Relaxed point defects in Rb4SnO3 (Pbca)

Each is one defect in a periodic cell, named by the atoms that it adds and removes. Nearby atoms may have rearranged, and its site needn't be the most stable one. Unless it was free, the lattice is the bulk crystal's, which may come from another functional.

One O vacancy (O47Rb64Sn16, charge +2), relaxed in r2SCAN+rVV10:
127
Lattice="13.3274 0 0 6.6637 -11.544 0 0 0 -19.7966" pbc="T T T"
Rb 8.215 -10.851 -19.007
Rb 14.877 -10.852 -19.042
Rb 8.443 -5.065 -19.015
Rb 15.113 -5.091 -19.022
Rb 11.422 -9.331 -18.702
Rb 18.104 -9.329 -18.703
Rb 5.225 -3.562 -18.694
Rb 11.899 -3.561 -18.699
O 6.977 -7.498 -18.393
O 13.633 -7.505 -18.407
O 3.023 -1.731 -18.375
O 9.695 -1.721 -18.405
O 4.241 -6.058 -17.858
O 10.9 -6.053 -17.859
O 5.755 -0.281 -17.866
O 12.428 -0.275 -17.842
Sn 5.946 -6.595 -16.861
Sn 12.607 -6.596 -16.872
Sn 4.059 -0.822 -16.853
Sn 10.712 -0.814 -16.866
O 9.752 -10.562 -16.674
O 16.401 -10.555 -16.71
O 6.905 -4.785 -16.685
O 13.576 -4.789 -16.696
Rb 9.17 -7.799 -16.591
Rb 15.83 -7.789 -16.604
Rb 7.489 -2.019 -16.597
Rb 14.156 -2.02 -16.567
Rb 6.862 -10.224 -15.756
Rb 13.515 -10.211 -15.813
Rb 3.151 -4.446 -15.798
Rb 9.794 -4.446 -15.806
Rb 16.81 -10.208 -13.985
Rb 13.131 -4.479 -13.973
Rb 6.466 -4.442 -13.957
Rb 10.214 -10.251 -13.948
Rb 12.481 -7.813 -13.152
Rb 5.822 -7.778 -13.139
Rb 4.144 -2.024 -13.097
Rb 10.83 -2.038 -13.146
O 13.084 -10.563 -13.026
O 3.549 -4.802 -13.017
O 10.235 -4.794 -13.023
O 6.437 -10.519 -12.929
Sn 9.266 -6.597 -12.855
Sn 7.377 -0.823 -12.854
Sn 15.934 -6.62 -12.844
Sn 0.717 -0.792 -12.76
O 7.564 -6.059 -11.85
O 14.211 -6.099 -11.861
O 9.09 -0.288 -11.851
O 2.424 -0.253 -11.755
O 10.279 -7.507 -11.298
O 16.958 -7.491 -11.273
O 6.361 -1.711 -11.293
O 13.02 -1.64 -11.19
Rb 15.176 -3.647 -11.086
Rb 8.56 -3.543 -11.054
Rb 8.146 -9.323 -11.023
Rb 14.725 -9.315 -11.03
Rb 18.067 -10.857 -10.779
Rb 11.569 -10.839 -10.676
Rb 11.762 -5.108 -10.712
Rb 5.125 -5.046 -10.722
Rb 8.257 -6.336 -9.162
Rb 8.406 -0.713 -9.16
Rb 14.826 -6.422 -9.14
Rb 1.935 -1.02 -9.125
Rb 11.469 -7.963 -8.824
Rb 4.69 -7.908 -8.819
Rb 11.848 -2.264 -8.811
Rb 5.26 -2.225 -8.813
O 13.638 -9.848 -8.498
O 2.983 -3.972 -8.479
O 9.647 -4.003 -8.462
O 5.725 -5.505 -7.98
O 12.386 -5.448 -7.957
O 10.862 -11.266 -7.946
O 17.676 -11.194 -7.907
Sn 12.599 -10.74 -6.969
Sn 4.025 -4.947 -6.977
Sn 19.338 -10.746 -6.946
Sn 10.68 -4.95 -6.946
O 9.734 -6.777 -6.805
O 16.398 -6.767 -6.839
O 6.901 -0.99 -6.788
Rb 15.778 -9.493 -6.719
Rb 14.119 -3.761 -6.653
Rb 7.437 -3.739 -6.678
O 13.567 -0.94 -6.731
Rb 9.358 -9.49 -6.517
Rb 13.475 -7.085 -5.871
Rb 9.739 -1.366 -5.877
Rb 6.886 -7.007 -5.823
Rb 3.196 -1.386 -5.841
Rb 16.845 -7.078 -4.005
Rb 6.458 -1.334 -3.982
Rb 10.198 -7.072 -3.948
Rb 13.183 -1.429 -3.864
Rb 5.891 -9.493 -3.159
Rb 12.513 -9.516 -3.195
Rb 4.149 -3.756 -3.189
Rb 10.806 -3.757 -3.202
O 10.29 -0.998 -3.159
O 13.077 -6.761 -3.123
O 6.424 -6.749 -3.112
O 3.576 -0.994 -3.12
Sn 16.008 -10.737 -2.983
Sn 14.051 -4.958 -2.952
Sn 9.267 -10.742 -2.929
Sn 7.383 -4.937 -2.933
O 14.292 -11.242 -2.016
O 7.573 -11.282 -1.925
O 9.083 -5.472 -1.934
O 15.746 -5.495 -1.948
O 17.012 -9.795 -1.476
O 13.019 -4.004 -1.454
O 10.314 -9.81 -1.439
O 6.348 -4.01 -1.427
Rb 8.138 -7.962 -1.061
Rb 14.784 -7.987 -1.1
Rb 1.918 -2.227 -1.052
Rb 8.561 -2.207 -1.096
Rb 4.902 -6.454 -0.756
Rb 5.113 -0.692 -0.762
Rb 11.579 -6.442 -0.75
Rb 11.764 -0.7 -0.735

One O vacancy (O47Rb64Sn16, charge -1, atomic moments summing to 0.6 μB), loosely relaxed in r2SCAN+rVV10:
127
Lattice="13.3274 0 0 6.6637 -11.544 0 0 0 -19.7966" pbc="T T T"
Rb 8.417 -5.112 -19.054
Rb 8.197 -10.837 -19.024
Rb 14.883 -10.846 -19.039
Rb 15.088 -5.094 -19.006
Rb 5.081 -3.574 -18.778
Rb 11.418 -9.325 -18.708
Rb 11.873 -3.572 -18.742
Rb 18.098 -9.323 -18.646
O 6.944 -7.524 -18.459
O 13.631 -7.5 -18.402
O 9.675 -1.771 -18.402
O 3.008 -1.684 -18.406
O 4.195 -6.085 -17.906
O 10.89 -6.072 -17.882
O 5.752 -0.267 -17.866
O 12.406 -0.305 -17.871
Sn 12.592 -6.606 -16.869
Sn 5.964 -6.526 -16.874
Sn 10.711 -0.856 -16.867
Sn 4.043 -0.799 -16.852
O 16.343 -10.637 -16.682
O 9.752 -10.521 -16.711
O 13.497 -4.768 -16.688
Rb 9.117 -7.779 -16.608
Rb 15.857 -7.823 -16.576
Rb 7.489 -1.962 -16.603
Rb 14.163 -2.039 -16.594
Rb 6.844 -10.241 -15.777
Rb 13.488 -10.191 -15.782
Rb 3.156 -4.512 -15.754
Rb 10.031 -4.427 -15.742
Rb 16.853 -10.2 -13.955
Rb 10.168 -10.203 -13.946
Rb 13.217 -4.444 -13.892
Rb 6.437 -4.465 -13.827
Rb 4.152 -2.018 -13.156
Rb 5.863 -7.806 -13.133
Rb 12.507 -7.789 -13.104
Rb 10.835 -2.005 -13.1
O 6.43 -10.568 -12.993
O 13.075 -10.55 -13.008
O 3.557 -4.785 -12.964
O 10.277 -4.769 -12.977
Sn 7.387 -0.811 -12.853
Sn 9.295 -6.573 -12.823
Sn 15.94 -6.608 -12.815
Sn 0.731 -0.829 -12.827
O 14.236 -6.064 -11.801
O 7.592 -6.04 -11.816
O 2.437 -0.282 -11.835
O 9.09 -0.278 -11.84
O 10.319 -7.498 -11.289
O 16.982 -7.513 -11.285
O 6.354 -1.732 -11.324
O 13.024 -1.726 -11.285
Rb 8.116 -9.333 -10.998
Rb 14.773 -9.338 -11.003
Rb 15.225 -3.567 -10.972
Rb 8.569 -3.546 -10.988
Rb 11.55 -10.85 -10.681
Rb 18.212 -10.838 -10.677
Rb 11.789 -5.075 -10.654
Rb 5.101 -5.101 -10.646
Rb 8.23 -6.467 -9.123
Rb 14.889 -6.483 -9.112
Rb 1.776 -0.692 -9.131
Rb 8.443 -0.688 -9.134
Rb 4.787 -7.992 -8.788
Rb 11.453 -7.984 -8.796
Rb 5.218 -2.214 -8.814
Rb 11.879 -2.206 -8.794
O 6.983 -9.822 -8.485
O 13.645 -9.823 -8.489
O 3.028 -4.058 -8.476
O 9.687 -4.046 -8.478
O 10.907 -11.268 -7.965
O 17.57 -11.259 -7.959
O 5.762 -5.496 -7.946
O 12.426 -5.489 -7.947
Sn 12.61 -10.735 -6.959
Sn 19.276 -10.731 -6.953
Sn 4.058 -4.962 -6.941
Sn 10.72 -4.955 -6.945
O 9.758 -6.767 -6.788
O 16.422 -6.772 -6.778
O 6.912 -1.002 -6.803
O 13.578 -0.997 -6.792
Rb 9.182 -9.526 -6.689
Rb 15.838 -9.526 -6.684
Rb 7.488 -3.755 -6.684
Rb 14.154 -3.752 -6.686
Rb 6.865 -7.108 -5.88
Rb 13.521 -7.105 -5.876
Rb 3.147 -1.337 -5.879
Rb 9.807 -1.333 -5.882
Rb 10.183 -7.104 -4.019
Rb 16.85 -7.097 -4.01
Rb 6.473 -1.325 -4.029
Rb 13.136 -1.334 -4.02
Rb 5.839 -9.523 -3.218
Rb 12.512 -9.517 -3.223
Rb 4.163 -3.756 -3.194
Rb 10.812 -3.752 -3.214
O 6.422 -6.769 -3.127
O 13.094 -6.769 -3.116
O 3.578 -1.006 -3.108
O 10.242 -0.991 -3.114
Sn 9.277 -10.737 -2.962
Sn 15.939 -10.725 -2.951
Sn 14.053 -4.956 -2.953
Sn 7.391 -4.964 -2.948
O 7.572 -11.259 -1.951
O 14.233 -11.261 -1.95
O 9.093 -5.497 -1.933
O 15.751 -5.481 -1.934
O 10.314 -9.816 -1.441
O 16.969 -9.814 -1.417
O 6.363 -4.07 -1.403
O 13.009 -4.048 -1.431
Rb 8.106 -8.007 -1.118
Rb 14.786 -7.977 -1.093
Rb 1.872 -2.206 -1.097
Rb 8.54 -2.211 -1.107
Rb 4.895 -6.517 -0.769
Rb 11.558 -6.483 -0.785
Rb 5.105 -0.667 -0.772
Rb 11.767 -0.671 -0.774

One O vacancy (O95Rb128Sn32), relaxed in r2SCAN+rVV10:
255
Lattice="13.3274 -11.544 0 -13.3274 -11.544 0 0 0 -19.7966" pbc="T T T"
Rb -4.888 -16.627 -19.035
Rb 1.774 -16.621 -19.03
Rb -11.772 -10.855 -19.027
Rb -5.107 -10.85 -19.027
Rb 1.556 -10.854 -19.032
Rb 8.219 -10.853 -19.03
Rb -4.887 -5.079 -19.034
Rb 1.775 -5.079 -19.031
Rb -1.882 -20.882 -18.707
Rb -8.108 -15.109 -18.704
Rb -1.45 -15.109 -18.706
Rb 5.218 -15.107 -18.705
Rb -8.547 -9.335 -18.693
Rb -1.884 -9.335 -18.701
Rb 4.781 -9.336 -18.707
Rb -1.449 -3.564 -18.708
O 0.315 -19.041 -18.389
O -10.311 -13.279 -18.389
O -3.647 -13.27 -18.391
O 3.014 -13.277 -18.393
O 9.683 -13.273 -18.392
O -6.344 -7.499 -18.39
O 0.315 -7.497 -18.389
O 6.981 -7.499 -18.392
O -2.425 -17.602 -17.858
O 4.243 -17.6 -17.854
O -0.908 -11.828 -17.855
O 5.753 -11.829 -17.86
O 12.421 -11.83 -17.856
O -2.424 -6.058 -17.857
O 4.243 -6.057 -17.857
O -7.572 -11.83 -17.85
Sn -0.719 -18.134 -16.858
Sn -9.279 -12.372 -16.858
Sn -2.612 -12.369 -16.858
Sn 4.048 -12.369 -16.862
Sn 10.716 -12.369 -16.861
Sn -7.377 -6.592 -16.858
Sn -0.718 -6.589 -16.859
Sn 5.949 -6.592 -16.86
O -6.415 -16.328 -16.689
O 0.238 -16.323 -16.689
O 6.912 -16.327 -16.688
O -10.243 -10.563 -16.683
O -3.572 -10.559 -16.684
O 3.085 -10.56 -16.691
O 9.755 -10.559 -16.69
O 0.24 -4.778 -16.688
Rb -4.151 -19.348 -16.596
Rb 2.512 -19.346 -16.593
Rb -5.842 -13.573 -16.589
Rb 0.819 -13.571 -16.591
Rb 7.484 -13.571 -16.598
Rb -4.149 -7.802 -16.589
Rb 2.513 -7.803 -16.596
Rb 0.819 -2.027 -16.589
Rb 0.192 -21.76 -15.782
Rb -3.524 -15.994 -15.789
Rb 3.139 -15.99 -15.79
Rb -6.465 -10.217 -15.783
Rb 0.191 -10.216 -15.785
Rb 6.854 -10.218 -15.792
Rb 3.137 -4.451 -15.79
Rb -3.525 -4.449 -15.789
Rb -6.858 -15.99 -13.923
Rb -0.199 -15.984 -13.925
Rb 6.471 -15.988 -13.92
Rb -9.786 -10.232 -13.927
Rb -3.142 -10.221 -13.917
Rb 3.523 -10.223 -13.922
Rb 10.178 -10.219 -13.938
Rb -0.2 -4.453 -13.922
Rb -0.832 -19.334 -13.109
Rb -9.178 -13.579 -13.105
Rb -2.519 -13.573 -13.114
Rb 4.148 -13.567 -13.121
Rb 10.805 -13.584 -13.127
Rb -7.486 -7.795 -13.112
Rb -0.828 -7.803 -13.116
Rb 5.839 -7.799 -13.12
O -0.244 -22.096 -13.005
O -3.097 -16.331 -13.019
O 3.583 -16.326 -13.018
O -0.254 -10.554 -13.017
O 6.414 -10.552 -13.022
O -6.909 -10.548 -13.01
O -3.093 -4.787 -13.019
O 3.576 -4.798 -13.023
Sn 2.612 -18.129 -12.851
Sn 7.375 -12.362 -12.855
Sn -4.061 -18.139 -12.843
Sn -5.949 -12.358 -12.841
Sn 0.709 -12.361 -12.844
Sn -4.054 -6.597 -12.842
Sn 2.613 -6.608 -12.849
Sn 0.715 -0.822 -12.839
O 0.908 -17.586 -11.853
O 9.08 -11.83 -11.858
O 0.905 -6.072 -11.852
O -5.765 -17.598 -11.847
O -10.908 -11.83 -11.83
O -4.242 -11.827 -11.842
O 2.415 -11.825 -11.847
O -5.758 -6.055 -11.845
O -3.03 -19.036 -11.303
O 3.638 -19.042 -11.315
O -6.981 -13.266 -11.308
O -0.322 -13.269 -11.31
O 6.345 -13.267 -11.319
O -3.02 -7.498 -11.307
O 3.646 -7.506 -11.31
O -0.321 -1.737 -11.319
Rb 1.477 -20.889 -11.043
Rb -4.785 -15.105 -11.003
Rb 1.894 -15.087 -11.01
Rb 8.544 -15.104 -11.002
Rb -5.215 -9.334 -10.995
Rb 1.442 -9.335 -10.999
Rb 8.099 -9.335 -11
Rb 1.871 -3.601 -11.028
Rb -1.557 -16.612 -10.678
Rb 5.111 -16.622 -10.67
Rb -8.428 -10.855 -10.659
Rb 4.883 -10.85 -10.676
Rb 11.483 -10.878 -10.721
Rb -1.777 -10.848 -10.669
Rb -1.561 -5.074 -10.671
Rb 5.1 -5.082 -10.676
Rb -5.141 -17.997 -9.13
Rb 1.576 -17.94 -9.142
Rb -11.464 -12.399 -9.121
Rb -4.876 -12.246 -9.128
Rb 1.778 -12.235 -9.13
Rb 8.444 -12.232 -9.13
Rb -5.111 -6.462 -9.132
Rb 1.553 -6.471 -9.132
Rb -1.994 -19.499 -8.787
Rb -8.08 -13.766 -8.794
Rb -1.446 -13.75 -8.803
Rb 5.229 -13.75 -8.803
Rb -8.556 -7.983 -8.797
Rb -1.886 -7.982 -8.804
Rb 4.779 -7.983 -8.802
Rb -1.443 -2.196 -8.803
O -3.654 -15.578 -8.499
O 3.024 -15.573 -8.486
O -6.353 -9.832 -8.494
O 0.32 -9.817 -8.492
O 6.987 -9.81 -8.492
O -3.644 -4.043 -8.504
O 3.011 -4.034 -8.504
O -0.924 -17.041 -7.965
O 5.759 -17.028 -7.955
O -2.419 -11.259 -7.957
O 4.248 -11.258 -7.963
O 10.905 -11.235 -8.014
O -0.908 -5.495 -7.964
O 5.748 -5.483 -7.961
O -9.09 -11.274 -7.941
Sn -0.637 -22.235 -7.09
Sn -2.622 -16.482 -6.964
Sn 4.057 -16.488 -6.955
Sn -7.374 -10.738 -6.953
Sn -0.712 -10.724 -6.959
Sn 5.955 -10.722 -6.961
Sn -2.613 -4.948 -6.969
Sn 4.044 -4.941 -6.966
O -3.606 -18.279 -6.789
O 3.091 -18.3 -6.786
O -6.41 -12.543 -6.783
O 0.249 -12.535 -6.788
O 6.924 -12.527 -6.79
O -3.58 -6.756 -6.793
O 3.086 -6.752 -6.793
O 0.267 -1.008 -6.817
Rb -5.842 -15.3 -6.673
Rb 0.812 -15.297 -6.682
Rb 7.504 -15.273 -6.682
Rb -4.151 -9.514 -6.693
Rb 2.521 -9.514 -6.687
Rb 9.204 -9.539 -6.659
Rb 0.808 -3.754 -6.68
Rb -10.721 -9.52 -6.544
Rb 0.177 -18.658 -5.875
Rb -10.203 -12.891 -5.856
Rb -3.524 -12.862 -5.88
Rb 3.142 -12.867 -5.888
Rb 9.881 -12.809 -5.89
Rb -6.468 -7.095 -5.883
Rb 0.192 -7.104 -5.884
Rb 6.858 -7.109 -5.887
Rb -0.245 -1.248 -4.076
Rb -3.14 -18.653 -4.024
Rb 3.526 -18.615 -4.004
Rb -6.854 -12.871 -4.011
Rb -0.192 -12.87 -4.018
Rb 6.488 -12.869 -4.02
Rb -3.136 -7.088 -4.022
Rb 3.521 -7.096 -4.021
Rb -0.827 -21.056 -3.184
Rb -2.513 -15.291 -3.213
Rb 4.154 -15.275 -3.21
Rb -7.486 -9.517 -3.202
Rb -0.822 -9.519 -3.213
Rb 5.842 -9.52 -3.213
Rb -2.507 -3.734 -3.213
Rb 4.151 -3.748 -3.207
O -0.24 -18.296 -3.112
O -9.744 -12.534 -3.102
O -3.085 -12.529 -3.112
O 3.572 -12.527 -3.12
O 10.212 -12.539 -3.097
O -6.913 -6.763 -3.114
O -0.241 -6.771 -3.116
O 6.412 -6.759 -3.119
Sn -5.948 -16.498 -2.945
Sn 0.719 -16.489 -2.941
Sn 7.377 -16.498 -2.944
Sn -10.711 -10.726 -2.927
Sn -4.048 -10.72 -2.939
Sn 2.61 -10.719 -2.945
Sn 9.258 -10.726 -2.931
Sn 0.716 -4.958 -2.943
O -4.242 -17.036 -1.949
O 2.425 -17.022 -1.941
O -12.415 -11.266 -1.936
O -5.753 -11.26 -1.941
O 0.906 -11.26 -1.946
O 7.553 -11.266 -1.928
O -4.242 -5.488 -1.948
O 2.423 -5.493 -1.944
O -6.979 -15.591 -1.41
O -0.318 -15.585 -1.41
O 6.344 -15.595 -1.409
O -9.679 -9.821 -1.392
O -3.016 -9.814 -1.406
O 3.643 -9.818 -1.409
O 10.293 -9.821 -1.396
O -0.317 -4.061 -1.406
Rb 1.447 -19.523 -1.098
Rb -4.777 -13.756 -1.1
Rb 1.884 -13.751 -1.102
Rb 8.541 -13.756 -1.096
Rb -5.217 -7.98 -1.099
Rb 1.446 -7.983 -1.097
Rb 8.104 -7.985 -1.103
Rb 1.875 -2.214 -1.104
Rb -1.777 -18.013 -0.776
Rb 4.888 -18.011 -0.768
Rb -8.217 -12.24 -0.764
Rb -1.556 -12.236 -0.771
Rb 5.1 -12.241 -0.775
Rb 11.77 -12.237 -0.781
Rb -1.779 -6.472 -0.775
Rb 4.888 -6.468 -0.773

One O vacancy (O95Rb128Sn32, charge +1, atomic moments summing to 0.5 μB), relaxed in r2SCAN+rVV10:
255
Lattice="13.3274 -11.544 0 -13.3274 -11.544 0 0 0 -19.7966" pbc="T T T"
Rb -4.893 -16.623 -19.028
Rb 1.77 -16.612 -19.021
Rb -11.776 -10.853 -19.014
Rb -5.109 -10.851 -19.022
Rb 1.551 -10.853 -19.029
Rb 8.214 -10.851 -19.031
Rb -4.896 -5.081 -19.026
Rb 1.769 -5.085 -19.026
Rb -1.889 -20.877 -18.697
Rb -8.11 -15.109 -18.698
Rb -1.452 -15.105 -18.699
Rb 5.215 -15.106 -18.7
Rb -8.558 -9.335 -18.692
Rb -1.89 -9.336 -18.7
Rb 4.77 -9.336 -18.701
Rb -1.451 -3.566 -18.701
O 0.312 -19.04 -18.385
O -10.319 -13.279 -18.376
O -3.65 -13.271 -18.388
O 3.012 -13.278 -18.393
O 9.682 -13.27 -18.388
O -6.354 -7.502 -18.384
O 0.308 -7.497 -18.389
O 6.977 -7.502 -18.392
O -2.429 -17.601 -17.852
O -0.912 -11.829 -17.855
O 5.75 -11.83 -17.861
O -2.431 -6.055 -17.855
O 4.238 -6.059 -17.856
O 4.235 -17.6 -17.849
O -7.582 -11.828 -17.846
O 12.42 -11.826 -17.842
Sn -0.722 -18.134 -16.854
Sn -2.615 -12.369 -16.856
Sn 4.045 -12.37 -16.862
Sn 10.711 -12.366 -16.855
Sn -7.385 -6.592 -16.852
Sn -0.724 -6.589 -16.859
Sn 5.945 -6.594 -16.86
Sn -9.285 -12.369 -16.849
O -6.421 -16.33 -16.684
O 0.236 -16.325 -16.682
O 6.904 -16.328 -16.683
O -10.253 -10.563 -16.67
O -3.575 -10.559 -16.682
O 3.08 -10.563 -16.688
O 9.747 -10.558 -16.69
O 0.236 -4.777 -16.687
Rb -4.159 -19.344 -16.593
Rb 2.506 -19.342 -16.585
Rb -5.846 -13.572 -16.588
Rb 0.816 -13.568 -16.588
Rb 7.478 -13.571 -16.592
Rb -4.154 -7.803 -16.588
Rb 2.506 -7.806 -16.596
Rb 0.816 -2.027 -16.571
Rb 0.19 -21.76 -15.765
Rb -3.53 -15.991 -15.788
Rb 3.134 -15.989 -15.786
Rb -6.465 -10.216 -15.786
Rb 0.183 -10.218 -15.787
Rb 6.839 -10.219 -15.794
Rb -3.539 -4.453 -15.785
Rb 3.135 -4.456 -15.793
Rb 10.153 -10.215 -13.954
Rb -6.866 -15.991 -13.924
Rb -0.2 -15.977 -13.927
Rb 6.462 -15.99 -13.924
Rb -9.784 -10.23 -13.923
Rb -3.151 -10.227 -13.92
Rb 3.51 -10.228 -13.924
Rb -0.212 -4.474 -13.938
Rb -0.844 -19.316 -13.128
Rb -9.189 -13.577 -13.094
Rb -2.527 -13.574 -13.12
Rb 4.143 -13.569 -13.124
Rb 10.803 -13.592 -13.118
Rb -7.496 -7.794 -13.112
Rb -0.842 -7.816 -13.119
Rb 5.823 -7.8 -13.131
O -0.241 -22.069 -12.954
O -3.1 -16.343 -13.017
O 3.568 -16.34 -13.011
O -0.261 -10.56 -13.017
O 6.405 -10.561 -13.021
O -6.915 -10.549 -13.011
O -3.102 -4.786 -13.01
O 3.559 -4.797 -13.021
Sn -4.064 -18.147 -12.833
Sn 2.596 -18.139 -12.843
Sn -5.955 -12.36 -12.841
Sn 0.702 -12.366 -12.844
Sn 7.369 -12.367 -12.848
Sn -4.066 -6.596 -12.837
Sn 2.602 -6.613 -12.849
Sn 0.708 -0.8 -12.794
O 0.89 -6.08 -11.855
O -5.773 -17.606 -11.846
O 0.894 -17.595 -11.841
O -10.914 -11.806 -11.785
O -4.25 -11.833 -11.838
O 2.408 -11.832 -11.844
O 9.076 -11.826 -11.847
O -5.772 -6.058 -11.839
O 3.612 -19.055 -11.296
O -3.033 -19.044 -11.283
O -6.99 -13.267 -11.306
O -0.331 -13.274 -11.309
O 6.34 -13.267 -11.308
O -3.033 -7.5 -11.302
O 3.635 -7.504 -11.307
O -0.324 -1.672 -11.241
Rb 1.471 -20.877 -11.015
Rb -4.791 -15.108 -11.008
Rb 1.887 -15.076 -11.02
Rb 8.526 -15.114 -11.004
Rb -5.216 -9.338 -10.996
Rb 1.431 -9.34 -11.003
Rb 8.058 -9.323 -11.016
Rb 1.849 -3.628 -11.049
Rb -1.564 -16.591 -10.685
Rb 5.103 -16.617 -10.674
Rb 4.865 -10.851 -10.677
Rb 11.429 -10.861 -10.746
Rb -8.415 -10.848 -10.662
Rb -1.786 -10.847 -10.671
Rb -1.577 -5.11 -10.674
Rb 5.09 -5.084 -10.684
Rb -5.163 -17.992 -9.134
Rb 1.585 -17.909 -9.149
Rb -11.436 -12.476 -9.12
Rb -4.887 -12.246 -9.126
Rb 1.763 -12.227 -9.129
Rb 8.419 -12.242 -9.137
Rb -5.114 -6.459 -9.128
Rb 1.537 -6.475 -9.132
Rb -1.987 -19.475 -8.802
Rb -8.079 -13.767 -8.805
Rb 5.205 -13.752 -8.802
Rb -1.465 -13.741 -8.805
Rb -8.535 -7.971 -8.809
Rb -1.897 -7.983 -8.794
Rb 4.767 -7.981 -8.8
Rb -1.464 -2.242 -8.802
O -3.658 -15.598 -8.493
O 3.007 -15.583 -8.483
O -6.371 -9.837 -8.49
O 0.307 -9.811 -8.489
O 6.984 -9.822 -8.493
O -3.658 -4.03 -8.492
O 2.982 -4.004 -8.503
O -0.92 -17.061 -7.965
O 5.739 -17.036 -7.951
O -2.434 -11.256 -7.952
O 4.237 -11.259 -7.955
O 10.959 -11.223 -7.96
O -0.922 -5.477 -7.954
O 5.727 -5.467 -7.963
O -9.124 -11.27 -7.945
Sn -0.641 -22.27 -7.037
Sn -2.625 -16.506 -6.966
Sn 4.036 -16.503 -6.952
Sn -7.395 -10.737 -6.954
Sn -0.725 -10.721 -6.957
Sn 5.943 -10.727 -6.96
Sn -2.629 -4.94 -6.955
Sn 4.023 -4.925 -6.97
O -3.59 -18.321 -6.805
O 3.069 -18.322 -6.791
O -6.442 -12.542 -6.777
O 0.234 -12.532 -6.785
O 6.918 -12.531 -6.791
O -3.591 -6.745 -6.78
O 3.069 -6.735 -6.793
O 0.252 -0.975 -6.77
Rb -5.852 -15.29 -6.676
Rb 0.797 -15.267 -6.691
Rb 7.469 -15.292 -6.686
Rb -4.162 -9.511 -6.688
Rb 2.507 -9.507 -6.688
Rb 9.146 -9.522 -6.675
Rb 0.8 -3.771 -6.658
Rb -10.679 -9.503 -6.526
Rb -3.534 -12.862 -5.875
Rb 3.124 -12.86 -5.88
Rb 9.787 -12.87 -5.872
Rb -6.466 -7.097 -5.874
Rb 0.174 -7.111 -5.881
Rb 6.82 -7.083 -5.883
Rb 0.206 -18.587 -5.837
Rb -10.158 -12.906 -5.839
Rb -3.157 -18.629 -4.005
Rb 3.54 -18.609 -3.982
Rb -6.853 -12.873 -3.994
Rb -0.202 -12.862 -4.01
Rb 6.456 -12.865 -4.014
Rb -3.147 -7.102 -4.008
Rb 3.506 -7.095 -4.017
Rb -0.194 -1.357 -3.97
Rb -0.823 -21.057 -3.185
Rb -2.518 -15.279 -3.203
Rb 4.144 -15.271 -3.197
Rb -7.485 -9.516 -3.193
Rb -0.825 -9.514 -3.208
Rb 5.835 -9.514 -3.208
Rb -2.525 -3.756 -3.206
Rb 4.148 -3.751 -3.197
O -0.246 -18.313 -3.103
O -9.766 -12.533 -3.102
O -3.096 -12.527 -3.113
O 3.567 -12.526 -3.119
O 10.252 -12.53 -3.123
O -6.917 -6.76 -3.112
O -0.247 -6.759 -3.117
O 6.411 -6.758 -3.119
Sn -5.953 -16.495 -2.942
Sn 0.71 -16.497 -2.932
Sn 7.372 -16.495 -2.939
Sn -10.729 -10.726 -2.929
Sn -4.058 -10.718 -2.937
Sn 2.605 -10.717 -2.943
Sn 9.286 -10.722 -2.948
Sn 0.714 -4.953 -2.941
O 7.58 -11.257 -1.959
O -4.247 -17.031 -1.946
O 2.419 -17.026 -1.937
O -12.433 -11.266 -1.935
O -5.762 -11.259 -1.937
O 0.901 -11.256 -1.946
O -4.25 -5.489 -1.943
O 2.418 -5.487 -1.943
O -6.985 -15.587 -1.412
O -0.323 -15.587 -1.409
O 6.341 -15.584 -1.41
O -9.694 -9.82 -1.406
O -3.023 -9.808 -1.411
O 3.642 -9.814 -1.411
O 10.313 -9.813 -1.416
O -0.321 -4.036 -1.417
Rb 1.449 -19.517 -1.079
Rb -4.781 -13.753 -1.09
Rb 8.544 -13.753 -1.097
Rb 1.877 -13.746 -1.096
Rb -5.221 -7.979 -1.088
Rb 1.441 -7.982 -1.094
Rb 8.103 -7.981 -1.097
Rb 1.883 -2.217 -1.074
Rb -1.783 -18.005 -0.762
Rb 4.89 -18.003 -0.757
Rb -8.224 -12.239 -0.757
Rb -1.564 -12.231 -0.768
Rb 5.102 -12.235 -0.774
Rb 11.758 -12.24 -0.752
Rb -1.779 -6.465 -0.768
Rb 4.884 -6.468 -0.768
